Relaxed structures from a DFT study of an ordered alloy with Ca on 1 of 8 Al sites in AlN (P63mc); wurtzite structure, neutral Al7CaN8 cell of symmetry Cm, in tension along [0001]

They can include metastable forms, forms that only their symmetry keeps from distorting, and reference structures, such as a clean host or a free molecule. Many lattices were held, and may come from another functional.

The crystal with its guest (Al7CaN8, net moment 1 μB), relaxed in r2SCAN with its tensile strain held at 1% and its other strains free:
{"group": "Cm", "cell": {"a": 11.01, "b": 6.327, "c": 5.151, "beta": 90.86}, "sites": [["Al", "2a", 0.1616, 0.5, 0.4939], ["Al", "2a", 0.1664, 0, 0.5084], ["Al", "2a", 0.3224, 0.5, 0.0013], ["Al", "4b", 0.0853, 0.238, 0.9985], ["Al", "4b", 0.4177, 0.2603, 0.4971], ["Ca", "2a", 0.3465, 0, 0.9918], ["N", "2a", 0.1569, 0, 0.8704], ["N", "2a", 0.158, 0.5, 0.874], ["N", "2a", 0.3264, 0.5, 0.3688], ["N", "2a", 0.3369, 0, 0.4468], ["N", "4b", 0.082, 0.2482, 0.3714], ["N", "4b", 0.4265, 0.3014, 0.8597]]}

The crystal with its guest (Al7CaN8, net moment 1 μB), relaxed in r2SCAN with its tensile strain held at 2.5% and its other strains free:
{"group": "Cm", "cell": {"a": 10.979, "b": 6.309, "c": 5.228, "beta": 90.93}, "sites": [["Al", "2a", 0.1617, 0.5, 0.494], ["Al", "2a", 0.1663, 0, 0.5101], ["Al", "2a", 0.3227, 0.5, 0.0019], ["Al", "4b", 0.0853, 0.2378, 0.9989], ["Al", "4b", 0.4177, 0.2601, 0.4988], ["Ca", "2a", 0.3466, 0, 0.9971], ["N", "2a", 0.1571, 0, 0.8686], ["N", "2a", 0.1581, 0.5, 0.8728], ["N", "2a", 0.3267, 0.5, 0.3669], ["N", "2a", 0.3366, 0, 0.4468], ["N", "4b", 0.0819, 0.248, 0.3698], ["N", "4b", 0.4263, 0.3009, 0.8578]]}

The crystal with its guest (Al7CaN8, net moment 1 μB), relaxed in r2SCAN with its tensile strain held at 5% and its other strains free:
{"group": "Cm", "cell": {"a": 10.931, "b": 6.281, "c": 5.355, "beta": 91.03}, "sites": [["Al", "2a", 0.1618, 0.5, 0.4932], ["Al", "2a", 0.1662, 0, 0.5125], ["Al", "2a", 0.3233, 0.5, 0.0023], ["Al", "4b", 0.0854, 0.2377, 0.9988], ["Al", "4b", 0.4176, 0.2598, 0.5012], ["Ca", "2a", 0.3466, 0, 0.0065], ["N", "2a", 0.1576, 0, 0.866], ["N", "2a", 0.1583, 0.5, 0.8716], ["N", "2a", 0.3271, 0.5, 0.3643], ["N", "2a", 0.3361, 0, 0.447], ["N", "4b", 0.0816, 0.2478, 0.3676], ["N", "4b", 0.426, 0.2997, 0.8551]]}

The crystal with its guest (Al7CaN8, net moment 1 μB), relaxed in r2SCAN with its tensile strain held at 7.5% and its other strains free:
{"group": "Cm", "cell": {"a": 10.888, "b": 6.261, "c": 5.483, "beta": 91.13}, "sites": [["Al", "2a", 0.1621, 0.5, 0.4911], ["Al", "2a", 0.1659, 0, 0.5146], ["Al", "2a", 0.3239, 0.5, 0.0019], ["Al", "4b", 0.0854, 0.2377, 0.9976], ["Al", "4b", 0.4175, 0.2592, 0.503], ["Ca", "2a", 0.3466, 0, 0.0153], ["N", "2a", 0.1581, 0, 0.8642], ["N", "2a", 0.1586, 0.5, 0.8721], ["N", "2a", 0.3278, 0.5, 0.3626], ["N", "2a", 0.3354, 0, 0.4471], ["N", "4b", 0.0815, 0.2478, 0.3665], ["N", "4b", 0.4255, 0.2981, 0.8528]]}

The crystal with its guest (Al7CaN8, net moment 1 μB), relaxed in r2SCAN with its tensile strain held at 10% and its other strains free:
{"group": "Cm", "cell": {"a": 10.859, "b": 6.24, "c": 5.61, "beta": 91.24}, "sites": [["Al", "2a", 0.1623, 0.5, 0.4855], ["Al", "2a", 0.166, 0, 0.5166], ["Al", "2a", 0.3243, 0.5, 0.0007], ["Al", "4b", 0.0855, 0.2379, 0.9952], ["Al", "4b", 0.4175, 0.2588, 0.5048], ["Ca", "2a", 0.3464, 0, 0.0238], ["N", "2a", 0.1588, 0, 0.863], ["N", "2a", 0.1588, 0.5, 0.8735], ["N", "2a", 0.3284, 0.5, 0.3614], ["N", "2a", 0.3351, 0, 0.4479], ["N", "4b", 0.0812, 0.247, 0.3666], ["N", "4b", 0.4251, 0.2965, 0.8515]]}

The crystal with its guest (Al7CaN8, net moment 1 μB), relaxed in r2SCAN with its tensile strain held at 12.81% and its other strains free:
{"group": "Cm", "cell": {"a": 10.833, "b": 6.225, "c": 5.754, "beta": 91.39}, "sites": [["Al", "2a", 0.1627, 0.5, 0.468], ["Al", "2a", 0.1659, 0, 0.5186], ["Al", "2a", 0.3248, 0.5, 0.999], ["Al", "4b", 0.0854, 0.2375, 0.9892], ["Al", "4b", 0.4175, 0.2583, 0.5073], ["Ca", "2a", 0.3465, 0, 0.0334], ["N", "2a", 0.1586, 0.5, 0.8861], ["N", "2a", 0.1601, 0, 0.8611], ["N", "2a", 0.3297, 0.5, 0.3608], ["N", "2a", 0.3346, 0, 0.4492], ["N", "4b", 0.0805, 0.2456, 0.3695], ["N", "4b", 0.4243, 0.2949, 0.8503]]}

The crystal with its guest (Al7CaN8, net moment 1 μB), relaxed in r2SCAN with its tensile strain held at 12.5% and its other strains free:
{"group": "Cm", "cell": {"a": 10.834, "b": 6.227, "c": 5.738, "beta": 91.37}, "sites": [["Al", "2a", 0.1626, 0.5, 0.469], ["Al", "2a", 0.166, 0, 0.5185], ["Al", "2a", 0.3248, 0.5, 0.9996], ["Al", "4b", 0.0854, 0.2375, 0.9907], ["Al", "4b", 0.4174, 0.2584, 0.507], ["Ca", "2a", 0.3465, 0, 0.0317], ["N", "2a", 0.1585, 0.5, 0.8855], ["N", "2a", 0.1598, 0, 0.8615], ["N", "2a", 0.3296, 0.5, 0.3607], ["N", "2a", 0.3348, 0, 0.4486], ["N", "4b", 0.0806, 0.2456, 0.3686], ["N", "4b", 0.4244, 0.2951, 0.8505]]}

The crystal with its guest (Al7CaN8, net moment 1 μB), relaxed in r2SCAN with its tensile strain held at 11.71% and its other strains free:
{"group": "Cm", "cell": {"a": 10.841, "b": 6.231, "c": 5.698, "beta": 91.3}, "sites": [["Al", "2a", 0.1625, 0.5, 0.4762], ["Al", "2a", 0.1659, 0, 0.5178], ["Al", "2a", 0.3246, 0.5, 0.9997], ["Al", "4b", 0.0854, 0.2379, 0.9924], ["Al", "4b", 0.4175, 0.2586, 0.5061], ["Ca", "2a", 0.3462, 0, 0.0296], ["N", "2a", 0.1588, 0.5, 0.8797], ["N", "2a", 0.1592, 0, 0.8618], ["N", "2a", 0.3293, 0.5, 0.361], ["N", "2a", 0.3349, 0, 0.4489], ["N", "4b", 0.0808, 0.2463, 0.3677], ["N", "4b", 0.4247, 0.2955, 0.8509]]}

The crystal with its guest (Al7CaN8, net moment 1 μB), relaxed in r2SCAN with its tensile strain held at 12.2% and its other strains free:
{"group": "Cm", "cell": {"a": 10.839, "b": 6.227, "c": 5.723, "beta": 91.35}, "sites": [["Al", "2a", 0.1626, 0.5, 0.4714], ["Al", "2a", 0.166, 0, 0.5183], ["Al", "2a", 0.3247, 0.5, 0.9997], ["Al", "4b", 0.0854, 0.2376, 0.9915], ["Al", "4b", 0.4175, 0.2585, 0.5068], ["Ca", "2a", 0.3465, 0, 0.0307], ["N", "2a", 0.1586, 0.5, 0.8837], ["N", "2a", 0.1597, 0, 0.8617], ["N", "2a", 0.3294, 0.5, 0.3607], ["N", "2a", 0.3348, 0, 0.4486], ["N", "4b", 0.0807, 0.2458, 0.3682], ["N", "4b", 0.4245, 0.2953, 0.8506]]}

The crystal with its guest (Al7CaN8, net moment 1 μB), relaxed in PBEsol with its tensile strain held at 1% and its other strains free:
{"group": "Cm", "cell": {"a": 11.033, "b": 6.338, "c": 5.153, "beta": 90.84}, "sites": [["Al", "2a", 0.1617, 0.5, 0.4944], ["Al", "2a", 0.1664, 0, 0.5075], ["Al", "2a", 0.3224, 0.5, 0.0011], ["Al", "4b", 0.0851, 0.2388, 0.9986], ["Al", "4b", 0.4179, 0.2604, 0.4968], ["Ca", "2a", 0.3461, 0, 0.9913], ["N", "2a", 0.1572, 0, 0.8708], ["N", "2a", 0.158, 0.5, 0.8743], ["N", "2a", 0.3264, 0.5, 0.3695], ["N", "2a", 0.3369, 0, 0.445], ["N", "4b", 0.0823, 0.2482, 0.3719], ["N", "4b", 0.4264, 0.3, 0.8601]]}

The crystal with its guest (Al7CaN8, net moment 1 μB), relaxed in PBEsol with its tensile strain held at 2.5% and its other strains free:
{"group": "Cm", "cell": {"a": 10.997, "b": 6.319, "c": 5.23, "beta": 90.92}, "sites": [["Al", "2a", 0.1618, 0.5, 0.4946], ["Al", "2a", 0.1662, 0, 0.5094], ["Al", "2a", 0.3227, 0.5, 0.0017], ["Al", "4b", 0.0851, 0.2386, 0.9991], ["Al", "4b", 0.4179, 0.2603, 0.4986], ["Ca", "2a", 0.3462, 0, 0.997], ["N", "2a", 0.1574, 0, 0.869], ["N", "2a", 0.1581, 0.5, 0.8727], ["N", "2a", 0.3267, 0.5, 0.3674], ["N", "2a", 0.3366, 0, 0.4452], ["N", "4b", 0.0821, 0.2481, 0.37], ["N", "4b", 0.4262, 0.2995, 0.8581]]}

The crystal with its guest (Al7CaN8, net moment 1 μB), relaxed in PBEsol with its tensile strain held at 5% and its other strains free:
{"group": "Cm", "cell": {"a": 10.944, "b": 6.29, "c": 5.357, "beta": 91.03}, "sites": [["Al", "2a", 0.162, 0.5, 0.4937], ["Al", "2a", 0.1659, 0, 0.512], ["Al", "2a", 0.3233, 0.5, 0.0021], ["Al", "4b", 0.0853, 0.2386, 0.9993], ["Al", "4b", 0.4178, 0.26, 0.5012], ["Ca", "2a", 0.3462, 0, 0.0068], ["N", "2a", 0.1578, 0, 0.8664], ["N", "2a", 0.1583, 0.5, 0.8706], ["N", "2a", 0.3272, 0.5, 0.3646], ["N", "2a", 0.336, 0, 0.4456], ["N", "4b", 0.0818, 0.2478, 0.3677], ["N", "4b", 0.4258, 0.2982, 0.8554]]}

The crystal with its guest (Al7CaN8, net moment 1 μB), relaxed in PBEsol with its tensile strain held at 7.5% and its other strains free:
{"group": "Cm", "cell": {"a": 10.904, "b": 6.263, "c": 5.485, "beta": 91.16}, "sites": [["Al", "2a", 0.1623, 0.5, 0.4921], ["Al", "2a", 0.1657, 0, 0.5142], ["Al", "2a", 0.3241, 0.5, 0.0018], ["Al", "4b", 0.0853, 0.2387, 0.9984], ["Al", "4b", 0.4178, 0.2596, 0.5034], ["Ca", "2a", 0.3459, 0, 0.0162], ["N", "2a", 0.1582, 0, 0.8643], ["N", "2a", 0.1588, 0.5, 0.8701], ["N", "2a", 0.3278, 0.5, 0.3623], ["N", "2a", 0.3354, 0, 0.4458], ["N", "4b", 0.0815, 0.2476, 0.366], ["N", "4b", 0.4254, 0.2963, 0.8532]]}

The crystal with its guest (Al7CaN8, net moment 1 μB), relaxed in PBEsol with its tensile strain held at 10% and its other strains free:
{"group": "Cm", "cell": {"a": 10.872, "b": 6.241, "c": 5.612, "beta": 91.22}, "sites": [["Al", "2a", 0.1626, 0.5, 0.4885], ["Al", "2a", 0.1655, 0, 0.5157], ["Al", "2a", 0.3248, 0.5, 0.001], ["Al", "4b", 0.0852, 0.2388, 0.9964], ["Al", "4b", 0.4178, 0.2592, 0.5053], ["Ca", "2a", 0.3455, 0, 0.0241], ["N", "2a", 0.1587, 0, 0.8622], ["N", "2a", 0.1592, 0.5, 0.8717], ["N", "2a", 0.3284, 0.5, 0.3614], ["N", "2a", 0.3349, 0, 0.4466], ["N", "4b", 0.0813, 0.2473, 0.3655], ["N", "4b", 0.425, 0.2944, 0.8516]]}

The crystal with its guest (Al7CaN8, net moment 1 μB), relaxed in PBEsol with its tensile strain held at 12.5% and its other strains free:
{"group": "Cm", "cell": {"a": 10.842, "b": 6.23, "c": 5.74, "beta": 91.32}, "sites": [["Al", "2a", 0.163, 0.5, 0.4784], ["Al", "2a", 0.1655, 0, 0.5178], ["Al", "2a", 0.3252, 0.5, 0.9991], ["Al", "4b", 0.0852, 0.2388, 0.9927], ["Al", "4b", 0.4177, 0.2587, 0.5072], ["Ca", "2a", 0.3457, 0, 0.0313], ["N", "2a", 0.1592, 0.5, 0.877], ["N", "2a", 0.1596, 0, 0.8614], ["N", "2a", 0.3295, 0.5, 0.3608], ["N", "2a", 0.3345, 0, 0.4471], ["N", "4b", 0.0809, 0.2463, 0.3674], ["N", "4b", 0.4244, 0.293, 0.8506]]}

The crystal with its guest (Al7CaN8, net moment 1 μB), relaxed in PBEsol with its tensile strain held at 15% and its other strains free:
{"group": "Cm", "cell": {"a": 10.853, "b": 6.244, "c": 5.868, "beta": 91.52}, "sites": [["Al", "2a", 0.1633, 0.5, 0.3389], ["Al", "2a", 0.1652, 0, 0.5206], ["Al", "2a", 0.3324, 0.5, 0.0026], ["Al", "4b", 0.0812, 0.2295, 0.0004], ["Al", "4b", 0.4185, 0.2586, 0.5089], ["Ca", "2a", 0.3437, 0, 0.0373], ["N", "2a", 0.1585, 0, 0.8602], ["N", "2a", 0.1589, 0.5, 0.9981], ["N", "2a", 0.3343, 0, 0.4496], ["N", "2a", 0.3381, 0.5, 0.3558], ["N", "4b", 0.0788, 0.2377, 0.3658], ["N", "4b", 0.4233, 0.2886, 0.8478]]}

The crystal with its guest (Al7CaN8, net moment 1 μB), relaxed in PBEsol with its tensile strain held at 13.75% and its other strains free:
{"group": "Cm", "cell": {"a": 10.836, "b": 6.224, "c": 5.804, "beta": 91.48}, "sites": [["Al", "2a", 0.1629, 0.5, 0.4626], ["Al", "2a", 0.1657, 0, 0.5194], ["Al", "2a", 0.3255, 0.5, 0.9991], ["Al", "4b", 0.0851, 0.2381, 0.9892], ["Al", "4b", 0.4177, 0.2586, 0.5086], ["Ca", "2a", 0.3462, 0, 0.0355], ["N", "2a", 0.1589, 0.5, 0.8894], ["N", "2a", 0.1605, 0, 0.8609], ["N", "2a", 0.3303, 0.5, 0.3602], ["N", "2a", 0.3345, 0, 0.4481], ["N", "4b", 0.0803, 0.2447, 0.3692], ["N", "4b", 0.4238, 0.2926, 0.8499]]}

The crystal with its guest (Al7CaN8, net moment 1 μB), relaxed in PBEsol with its tensile strain held at 13.04% and its other strains free:
{"group": "Cm", "cell": {"a": 10.838, "b": 6.228, "c": 5.768, "beta": 91.39}, "sites": [["Al", "2a", 0.1629, 0.5, 0.4718], ["Al", "2a", 0.1656, 0, 0.5185], ["Al", "2a", 0.3253, 0.5, 0.9993], ["Al", "4b", 0.0852, 0.2385, 0.9918], ["Al", "4b", 0.4177, 0.2586, 0.5078], ["Ca", "2a", 0.3459, 0, 0.033], ["N", "2a", 0.159, 0.5, 0.8825], ["N", "2a", 0.1599, 0, 0.8612], ["N", "2a", 0.3298, 0.5, 0.3603], ["N", "2a", 0.3345, 0, 0.4475], ["N", "4b", 0.0807, 0.2457, 0.3676], ["N", "4b", 0.4242, 0.2928, 0.8502]]}

The crystal with its guest (Al7CaN8, net moment 1 μB), relaxed in RPBE with its tensile strain held at 1% and its other strains free:
{"group": "Cm", "cell": {"a": 11.173, "b": 6.411, "c": 5.226, "beta": 90.76}, "sites": [["Al", "2a", 0.1623, 0.5, 0.4934], ["Al", "2a", 0.1659, 0, 0.5088], ["Al", "2a", 0.3237, 0.5, 0.0005], ["Al", "4b", 0.0849, 0.2389, 0.998], ["Al", "4b", 0.4181, 0.2599, 0.4978], ["Ca", "2a", 0.3441, 0, 0.9938], ["N", "2a", 0.1557, 0, 0.87], ["N", "2a", 0.1593, 0.5, 0.8737], ["N", "2a", 0.3272, 0.5, 0.3685], ["N", "2a", 0.3365, 0, 0.4468], ["N", "4b", 0.0823, 0.2486, 0.3711], ["N", "4b", 0.4265, 0.2987, 0.8597]]}

The crystal with its guest (Al7CaN8, net moment 1 μB), relaxed in RPBE with its tensile strain held at 2.5% and its other strains free:
{"group": "Cm", "cell": {"a": 11.14, "b": 6.393, "c": 5.303, "beta": 90.82}, "sites": [["Al", "2a", 0.1623, 0.5, 0.4934], ["Al", "2a", 0.1658, 0, 0.5106], ["Al", "2a", 0.324, 0.5, 0.0009], ["Al", "4b", 0.0849, 0.2388, 0.9983], ["Al", "4b", 0.418, 0.2598, 0.4995], ["Ca", "2a", 0.3442, 0, 0.9993], ["N", "2a", 0.156, 0, 0.8683], ["N", "2a", 0.1593, 0.5, 0.8723], ["N", "2a", 0.3275, 0.5, 0.3667], ["N", "2a", 0.3362, 0, 0.4471], ["N", "4b", 0.0822, 0.2484, 0.3695], ["N", "4b", 0.4263, 0.2982, 0.8579]]}

The crystal with its guest (Al7CaN8, net moment 1 μB), relaxed in RPBE with its tensile strain held at 5% and its other strains free:
{"group": "Cm", "cell": {"a": 11.093, "b": 6.366, "c": 5.433, "beta": 90.9}, "sites": [["Al", "2a", 0.1625, 0.5, 0.492], ["Al", "2a", 0.1657, 0, 0.513], ["Al", "2a", 0.3245, 0.5, 0.001], ["Al", "4b", 0.085, 0.2387, 0.998], ["Al", "4b", 0.418, 0.2594, 0.5018], ["Ca", "2a", 0.3442, 0, 0.0087], ["N", "2a", 0.1564, 0, 0.8659], ["N", "2a", 0.1596, 0.5, 0.871], ["N", "2a", 0.328, 0.5, 0.3643], ["N", "2a", 0.3357, 0, 0.4477], ["N", "4b", 0.082, 0.2481, 0.3676], ["N", "4b", 0.426, 0.2969, 0.8553]]}

The crystal with its guest (Al7CaN8, net moment 1 μB), relaxed in RPBE with its tensile strain held at 7.5% and its other strains free:
{"group": "Cm", "cell": {"a": 11.054, "b": 6.341, "c": 5.562, "beta": 90.99}, "sites": [["Al", "2a", 0.1627, 0.5, 0.4891], ["Al", "2a", 0.1657, 0, 0.515], ["Al", "2a", 0.325, 0.5, 0.0003], ["Al", "4b", 0.085, 0.2389, 0.9966], ["Al", "4b", 0.418, 0.2591, 0.5039], ["Ca", "2a", 0.3438, 0, 0.0178], ["N", "2a", 0.1569, 0, 0.864], ["N", "2a", 0.1598, 0.5, 0.8711], ["N", "2a", 0.3285, 0.5, 0.3626], ["N", "2a", 0.3354, 0, 0.448], ["N", "4b", 0.0818, 0.2477, 0.3666], ["N", "4b", 0.4255, 0.2951, 0.8535]]}

The crystal with its guest (Al7CaN8, net moment 1 μB), relaxed in RPBE with its tensile strain held at 10% and its other strains free:
{"group": "Cm", "cell": {"a": 11.022, "b": 6.324, "c": 5.692, "beta": 91.06}, "sites": [["Al", "2a", 0.163, 0.5, 0.4819], ["Al", "2a", 0.1656, 0, 0.517], ["Al", "2a", 0.3253, 0.5, 0.9987], ["Al", "4b", 0.085, 0.2389, 0.9933], ["Al", "4b", 0.4179, 0.2587, 0.5057], ["Ca", "2a", 0.3438, 0, 0.0254], ["N", "2a", 0.1578, 0, 0.8627], ["N", "2a", 0.1598, 0.5, 0.8749], ["N", "2a", 0.3292, 0.5, 0.362], ["N", "2a", 0.335, 0, 0.4489], ["N", "4b", 0.0815, 0.247, 0.3676], ["N", "4b", 0.425, 0.2938, 0.8521]]}

The crystal with its guest (Al7CaN8, net moment 1 μB), relaxed in RPBE with its tensile strain held at 12.5% and its other strains free:
{"group": "Cm", "cell": {"a": 11.038, "b": 6.34, "c": 5.821, "beta": 91.31}, "sites": [["Al", "2a", 0.1623, 0.5, 0.34], ["Al", "2a", 0.1652, 0, 0.5197], ["Al", "2a", 0.3323, 0.5, 0.0062], ["Al", "4b", 0.0815, 0.2292, 0], ["Al", "4b", 0.4185, 0.2586, 0.5069], ["Ca", "2a", 0.3437, 0, 0.0301], ["N", "2a", 0.158, 0, 0.8624], ["N", "2a", 0.1589, 0.5, 0.9948], ["N", "2a", 0.3347, 0, 0.4503], ["N", "2a", 0.3371, 0.5, 0.3573], ["N", "4b", 0.079, 0.2381, 0.3672], ["N", "4b", 0.424, 0.2923, 0.8498]]}

The crystal with its guest (Al7CaN8, net moment 1 μB), relaxed in RPBE with its tensile strain held at 8.75% and its other strains free:
{"group": "Cm", "cell": {"a": 11.035, "b": 6.334, "c": 5.627, "beta": 91.01}, "sites": [["Al", "2a", 0.1629, 0.5, 0.4857], ["Al", "2a", 0.1655, 0, 0.5161], ["Al", "2a", 0.3252, 0.5, 0.9996], ["Al", "4b", 0.085, 0.2389, 0.9951], ["Al", "4b", 0.4179, 0.2588, 0.5048], ["Ca", "2a", 0.3439, 0, 0.0215], ["N", "2a", 0.1573, 0, 0.8633], ["N", "2a", 0.1598, 0.5, 0.873], ["N", "2a", 0.3289, 0.5, 0.3621], ["N", "2a", 0.3351, 0, 0.4483], ["N", "4b", 0.0816, 0.2474, 0.367], ["N", "4b", 0.4253, 0.2945, 0.8526]]}

The crystal with its guest (Al7CaN8, net moment 1 μB), relaxed in RPBE with its tensile strain held at 11.87% and its other strains free:
{"group": "Cm", "cell": {"a": 11.004, "b": 6.316, "c": 5.788, "beta": 91.11}, "sites": [["Al", "2a", 0.1632, 0.5, 0.4642], ["Al", "2a", 0.1657, 0, 0.5189], ["Al", "2a", 0.3257, 0.5, 0.9977], ["Al", "4b", 0.0848, 0.2387, 0.9901], ["Al", "4b", 0.4179, 0.2582, 0.5075], ["Ca", "2a", 0.3438, 0, 0.0312], ["N", "2a", 0.1585, 0, 0.8617], ["N", "2a", 0.1596, 0.5, 0.8883], ["N", "2a", 0.3305, 0.5, 0.3615], ["N", "2a", 0.3347, 0, 0.4495], ["N", "4b", 0.081, 0.2456, 0.369], ["N", "4b", 0.4245, 0.2927, 0.8512]]}

The crystal with its guest (Al7CaN8, net moment 1 μB), relaxed in RPBE with its tensile strain held at 11.25% and its other strains free:
{"group": "Cm", "cell": {"a": 11.008, "b": 6.319, "c": 5.756, "beta": 91.08}, "sites": [["Al", "2a", 0.1632, 0.5, 0.4717], ["Al", "2a", 0.1656, 0, 0.5181], ["Al", "2a", 0.3256, 0.5, 0.9981], ["Al", "4b", 0.0849, 0.2389, 0.9912], ["Al", "4b", 0.4179, 0.2583, 0.5069], ["Ca", "2a", 0.3438, 0, 0.0293], ["N", "2a", 0.1582, 0, 0.862], ["N", "2a", 0.1598, 0.5, 0.8827], ["N", "2a", 0.33, 0.5, 0.3616], ["N", "2a", 0.3348, 0, 0.4492], ["N", "4b", 0.0812, 0.2462, 0.3684], ["N", "4b", 0.4247, 0.293, 0.8515]]}
